Relaxed surfaces of Cu2SiS3 (Cmc21)

Miller indices refer to the conventional cell with roughly a = 11.0 Å, b = 6.4 Å, c = 6.1 Å. A slab's termination, or an adsorbate's site, needn't be the most stable one. Unless it was free, the lattice is the bulk crystal's, which may come from another functional.

A (100) slab (8 Cu, 12 S and 4 Si atoms), relaxed in r2SCAN+rVV10:
24
Lattice="6.0259 0 0 0 6.3247 0 0 0 23.0947" pbc="T T F"
S 5.274 1.166 7.007
S 2.261 5.158 7.007
Cu 3.189 0.771 7.663
Cu 0.176 5.554 7.663
Si 5.788 2.066 8.81
Si 2.775 4.258 8.81
S 2.003 2.214 8.865
S 5.016 4.111 8.865
Cu 2.988 1.036 10.573
S 5.242 1.112 10.606
S 2.229 5.213 10.606
Cu 6.001 5.289 10.573
S 2.229 2.051 12.489
Cu 6.001 2.127 12.522
Cu 2.988 4.198 12.522
S 5.242 4.274 12.489
S 5.016 0.948 14.23
S 2.003 5.376 14.23
Si 2.775 1.096 14.285
Si 5.788 5.229 14.285
Cu 0.176 2.391 15.432
Cu 3.189 3.933 15.432
S 2.261 1.996 16.088
S 5.274 4.329 16.088

A (310) slab (16 Cu, 24 S and 8 Si atoms), relaxed in r2SCAN+rVV10:
48
Lattice="6.0259 0 0 0 10.9317 0 0 0 27.7352" pbc="T T F"
S 5.034 0.167 7.096
Cu 2.865 0.147 7.944
S 1.955 2.177 7.976
S 2.262 8.908 8.162
Si 0.16 1.262 8.44
Cu 0.228 9.781 8.471
Cu 2.909 1.759 10.049
S 5.32 5.505 10.078
S 5.174 1.912 10.156
Si 2.804 9.057 10.166
S 5.036 8.961 10.281
Cu 3.257 5.509 10.875
Cu 6.019 10.93 11.067
Si 5.822 7.144 11.242
S 2.254 10.803 11.215
Cu 0 3.704 11.292
S 2.037 7.324 11.27
S 2.255 3.562 11.353
Cu 3.03 7.098 13.336
S 5.289 7.179 13.28
S 5.289 10.896 13.283
Si 2.844 3.539 13.37
S 5.086 3.475 13.39
Cu 3.033 10.822 13.363
S 2.073 1.738 14.345
Si 5.857 1.673 14.365
Cu 0.02 5.322 14.373
Cu 0.017 9.046 14.399
S 2.276 5.248 14.452
S 2.276 8.965 14.455
Cu 3.013 1.508 16.443
S 5.268 1.65 16.382
S 5.267 5.341 16.521
S 5.05 8.82 16.465
Si 2.809 9 16.493
Cu 3.006 5.214 16.668
Cu 0.244 10.635 16.861
S 2.023 7.183 17.455
S 2.162 3.3 17.579
Si 5.817 7.087 17.569
Cu 5.921 3.453 17.686
S 2.307 10.639 17.657
Si 3.173 3.95 19.296
Cu 3.241 6.363 19.264
S 5.275 7.236 19.574
S 4.968 3.035 19.759
Cu 5.878 5.065 19.792
S 2.021 5.045 20.639

A (010) slab (16 Cu, 24 S and 8 Si atoms), relaxed in r2SCAN+rVV10:
48
Lattice="6.0259 0 0 0 10.8623 0 0 0 24.8183" pbc="T T F"
S 2.004 0 6.962
S 2.325 3.692 7.086
S 2.325 7.17 7.086
Cu 0.232 3.554 7.737
Cu 0.232 7.308 7.737
Si 0.196 0 7.902
S 5.063 1.734 8.022
S 5.063 9.129 8.022
Si 2.802 5.431 8.121
Cu 2.796 1.754 8.201
Cu 2.796 9.108 8.201
S 5.106 5.431 8.261
Cu 5.999 1.732 10.105
Cu 5.999 9.13 10.105
S 2.101 5.431 10.232
Si 5.889 5.431 10.305
S 2.221 1.777 10.409
S 2.221 9.086 10.409
S 5.297 3.657 11.27
S 5.297 7.205 11.27
Si 2.794 0 11.354
S 5.027 0 11.405
Cu 3.041 3.69 11.391
Cu 3.041 7.173 11.391
S 2.014 0 13.414
Cu 0.028 3.69 13.427
Cu 0.028 7.173 13.427
Si 5.807 0 13.464
S 2.284 3.657 13.548
S 2.284 7.205 13.548
S 5.234 1.777 14.41
S 5.234 9.086 14.41
Si 2.876 5.431 14.514
S 5.114 5.431 14.587
Cu 2.986 1.732 14.713
Cu 2.986 9.13 14.713
Cu 5.809 1.754 16.618
S 2.093 5.431 16.557
Cu 5.809 9.108 16.618
Si 5.814 5.431 16.698
S 2.05 1.734 16.797
S 2.05 9.129 16.797
Si 3.209 0 16.916
Cu 3.245 3.554 17.082
Cu 3.245 7.308 17.082
S 5.337 3.692 17.732
S 5.337 7.17 17.732
S 5.017 0 17.857

A (100) slab (12 Cu, 18 S and 6 Si atoms), relaxed in r2SCAN+rVV10 with the first 20 atoms held:
36
Lattice="6.0259 0 0 0 6.3247 0 0 0 28.5259" pbc="T T F"
Cu 3.012 1.035 10.582
S 5.268 1.117 10.594
S 2.255 5.207 10.594
Cu 6.025 5.289 10.582
S 2.255 2.045 12.501
Cu 6.025 2.127 12.513
Cu 3.012 4.198 12.513
S 5.268 4.28 12.501
S 5.077 0.986 14.263
Si 2.837 1.07 14.263
S 2.064 5.339 14.263
Si 5.85 5.254 14.263
S 2.255 2.045 16.025
Cu 6.025 2.127 16.013
Cu 3.012 4.198 16.013
S 5.268 4.28 16.025
Cu 3.012 1.035 17.944
S 5.268 1.117 17.932
S 2.255 5.207 17.932
Cu 6.025 5.289 17.944
S 5.301 1.167 6.997
S 2.288 5.158 6.997
Cu 3.213 0.775 7.65
Cu 0.2 5.549 7.65
Si 5.817 2.069 8.798
Si 2.804 4.256 8.798
S 2.031 2.21 8.863
S 5.044 4.115 8.863
Si 5.817 2.069 19.728
S 2.031 2.21 19.662
S 5.044 4.115 19.662
Si 2.804 4.256 19.728
Cu 3.213 0.775 20.876
Cu 0.2 5.549 20.876
S 5.301 1.167 21.529
S 2.288 5.158 21.529
